Relaxed structures: Fm-3m Ag(100) on Fm-3m NaCl(100)

9 cells of Ag(100) on 5 of NaCl(100), with [01-1] along [01-3]; the film is strained by +1.4% and +1.4% in the plane and −1.9% along its normal. The learned potential PET-MAD placed the film on the substrate, for up to three pairs of terminations. DFT then relaxed up to 6 Å on each side of the interface, with the rest of the substrate held and the rest of the film rigid, and the same atoms of each slab alone.

The interface (Ag54Cl35Na35), relaxed in r2SCAN+rVV10:
124
Lattice="3.9255 7.8509 0 -7.8509 3.9255 0 0 0 43.2" pbc="T T F"
Cl -1.96 1.96 6.817
Cl -5.885 5.886 6.817
Cl -1.96 5.886 6.817
Cl 1.966 5.886 6.817
Cl -1.96 9.811 6.817
Na -7.848 3.925 6.923
Na -3.922 3.925 6.923
Na 0.003 3.924 6.923
Na -3.922 7.85 6.923
Na 0.003 7.85 6.923
Na -1.952 1.968 9.631
Na -5.877 5.893 9.631
Na -1.952 5.893 9.631
Na 1.974 5.893 9.631
Na -1.952 9.819 9.631
Cl -7.848 3.925 9.662
Cl -3.923 3.925 9.662
Cl 0.002 3.925 9.662
Cl -3.923 7.85 9.662
Cl 0.003 7.85 9.662
Na 0 0 12.429
Cl -1.963 1.963 12.429
Na -3.926 3.925 12.429
Na 0 3.925 12.429
Cl -5.888 5.888 12.429
Cl -1.963 5.888 12.429
Cl 1.963 5.888 12.429
Na -3.925 7.851 12.429
Na 0 7.851 12.429
Cl -1.963 9.814 12.429
Cl 0 0 15.205
Na -1.963 1.963 15.205
Cl -3.926 3.925 15.205
Cl 0 3.925 15.205
Na -5.888 5.888 15.205
Na -1.963 5.888 15.205
Na 1.963 5.888 15.205
Cl -3.925 7.851 15.205
Cl 0 7.851 15.205
Na -1.963 9.814 15.205
Na 0 0 17.981
Cl -1.963 1.963 17.981
Na -3.926 3.925 17.981
Na 0 3.925 17.981
Cl -5.888 5.888 17.981
Cl -1.963 5.888 17.981
Cl 1.963 5.888 17.981
Na -3.925 7.851 17.981
Na 0 7.851 17.981
Cl -1.963 9.814 17.981
Na 1.961 5.89 20.745
Cl -0.003 0.004 20.756
Na -1.969 1.964 20.757
Cl -3.925 3.927 20.771
Cl 0.002 3.924 20.755
Na -5.884 5.887 20.758
Na -1.965 5.885 20.759
Cl -0.005 7.849 20.758
Cl -3.925 7.854 20.754
Na -1.962 9.82 20.758
Cl -1.968 1.951 23.544
Na -7.844 3.922 23.505
Na -0.015 3.932 23.497
Cl 1.957 5.888 23.538
Na -3.925 7.841 23.496
Na 0.007 7.865 23.508
Cl -1.977 9.825 23.545
Na -3.933 3.924 23.557
Cl -5.876 5.901 23.552
Cl -1.956 5.881 23.555
Ag 1.769 5.943 26.407
Ag -4.781 5.952 26.438
Ag -0.842 0.722 26.511
Ag -3.459 2.013 26.463
Ag -6.085 3.317 26.456
Ag 0.456 3.321 26.542
Ag -2.147 4.639 26.45
Ag -0.858 7.26 26.518
Ag -3.456 8.56 26.534
Ag -4.117 3.986 28.4
Ag -6.723 5.274 28.447
Ag -0.185 5.295 28.436
Ag -2.826 6.584 28.444
Ag -5.425 7.914 28.438
Ag 1.116 7.896 28.429
Ag -4.127 10.53 28.432
Ag -1.515 2.685 28.454
Ag -1.488 9.226 28.456
Ag -3.464 2.023 30.45
Ag -6.077 3.328 30.449
Ag -2.16 4.637 30.449
Ag -4.773 5.94 30.448
Ag 1.77 5.946 30.447
Ag -0.849 0.709 30.45
Ag 0.464 3.328 30.451
Ag -0.846 7.25 30.451
Ag -3.466 8.563 30.451
Ag -1.501 2.673 32.486
Ag -4.118 3.982 32.486
Ag -6.735 5.29 32.486
Ag -0.193 5.29 32.486
Ag -2.81 6.599 32.486
Ag -5.427 7.907 32.486
Ag 1.116 7.907 32.486
Ag -1.501 9.216 32.486
Ag -4.118 10.524 32.486
Ag -0.85 0.709 34.498
Ag -3.467 2.017 34.498
Ag -6.084 3.326 34.498
Ag 0.458 3.326 34.498
Ag -2.159 4.634 34.498
Ag -4.776 5.943 34.498
Ag 1.767 5.943 34.498
Ag -0.85 7.251 34.498
Ag -3.467 8.56 34.498
Ag -1.505 2.674 36.464
Ag -4.122 3.982 36.464
Ag -6.739 5.291 36.464
Ag -0.196 5.291 36.464
Ag -2.813 6.599 36.464
Ag -5.43 7.908 36.464
Ag 1.112 7.908 36.464
Ag -1.505 9.216 36.464
Ag -4.122 10.524 36.464

The strained slab of Fm-3m Ag(100) alone (Ag54), relaxed in r2SCAN+rVV10:
54
Lattice="3.9255 7.8509 0 -7.8509 3.9255 0 0 0 23.04" pbc="T T F"
Ag -0.847 0.711 6.532
Ag -3.464 2.02 6.532
Ag -6.081 3.328 6.532
Ag 0.462 3.328 6.532
Ag -2.155 4.637 6.532
Ag -4.772 5.945 6.532
Ag 1.77 5.945 6.532
Ag -0.847 7.254 6.532
Ag -3.464 8.562 6.532
Ag -1.501 2.673 8.486
Ag -4.118 3.982 8.486
Ag -6.735 5.29 8.486
Ag -0.192 5.29 8.486
Ag -2.809 6.599 8.486
Ag -5.426 7.907 8.486
Ag 1.116 7.907 8.486
Ag -1.501 9.216 8.486
Ag -4.118 10.524 8.486
Ag -0.846 0.71 10.492
Ag -3.463 2.019 10.492
Ag -6.08 3.327 10.492
Ag 0.463 3.327 10.492
Ag -2.155 4.636 10.492
Ag -4.772 5.944 10.492
Ag 1.771 5.944 10.492
Ag -0.846 7.253 10.492
Ag -3.463 8.561 10.492
Ag -1.499 2.673 12.522
Ag -4.116 3.981 12.522
Ag -6.733 5.29 12.522
Ag -0.191 5.29 12.522
Ag -2.808 6.598 12.522
Ag -5.425 7.906 12.522
Ag 1.118 7.907 12.522
Ag -1.499 9.215 12.522
Ag -4.116 10.524 12.522
Ag -0.848 0.708 14.535
Ag -3.465 2.017 14.535
Ag -6.082 3.325 14.535
Ag 0.46 3.325 14.535
Ag -2.157 4.634 14.535
Ag -4.774 5.942 14.535
Ag 1.769 5.942 14.535
Ag -0.848 7.251 14.535
Ag -3.465 8.559 14.535
Ag -1.503 2.673 16.5
Ag -4.12 3.981 16.5
Ag -6.737 5.29 16.5
Ag -0.195 5.29 16.5
Ag -2.812 6.599 16.5
Ag -5.429 7.907 16.5
Ag 1.114 7.907 16.5
Ag -1.503 9.215 16.5
Ag -4.12 10.524 16.5
